Relaxed point defects in Ti4Al13Zr3 (P4/mmm)

Each is one defect in a periodic cell, named by the atoms that it adds and removes. Nearby atoms may have rearranged, and its site needn't be the most stable one. Unless it was free, the lattice is the bulk crystal's, which may come from another functional.

One interstitial H atom (Al26HTi8Zr6), relaxed in r2SCAN with the lattice free:
41
Lattice="-4.0347 -4.0347 0 -8.0693 0 0 20.1733 0 -20.5264" pbc="T T T"
Al 10.09 -2.017 -18.554
Al 14.125 -2.017 -18.554
Ti 8.073 -4.034 -18.351
Ti 12.107 -4.034 -18.334
Al 6.058 -4.034 -16.5
Al 10.087 -4.034 -16.5
Al 8.073 -2.02 -16.5
Al 12.107 -2.014 -16.5
Zr 4.038 -4.034 -14.405
Zr 8.073 -4.034 -14.405
Al 6.055 -2.017 -14.378
Al 10.09 -2.017 -14.378
Al 2.021 -4.034 -12.333
Al 6.055 -4.034 -12.333
Al 4.038 -2.017 -12.333
Al 8.073 -2.017 -12.333
Zr 0.003 -4.034 -10.266
Zr 4.038 -4.034 -10.265
Al 2.021 -2.017 -10.266
Al 6.055 -2.017 -10.266
Al -2.014 -4.034 -8.199
Al 2.02 -4.034 -8.199
Al 0.003 -2.017 -8.199
Al 4.038 -2.017 -8.199
Al -2.014 -2.017 -6.154
Al 2.021 -2.017 -6.154
Zr -4.031 -4.034 -6.127
Zr 0.003 -4.034 -6.126
Al -6.046 -4.034 -4.031
Al -2.017 -4.034 -4.031
Al -4.031 -2.02 -4.031
Al 0.003 -2.014 -4.031
Ti -8.066 -4.034 -2.198
Ti -4.031 -4.034 -2.181
Al -6.049 -2.017 -1.978
Al -2.014 -2.017 -1.978
Ti -10.053 -4.034 -0.003
Ti -6.079 -4.034 -0.003
H -4.031 -4.034 -0.003
Ti -8.066 -2.047 -0.003
Ti -4.031 -1.986 -0.003
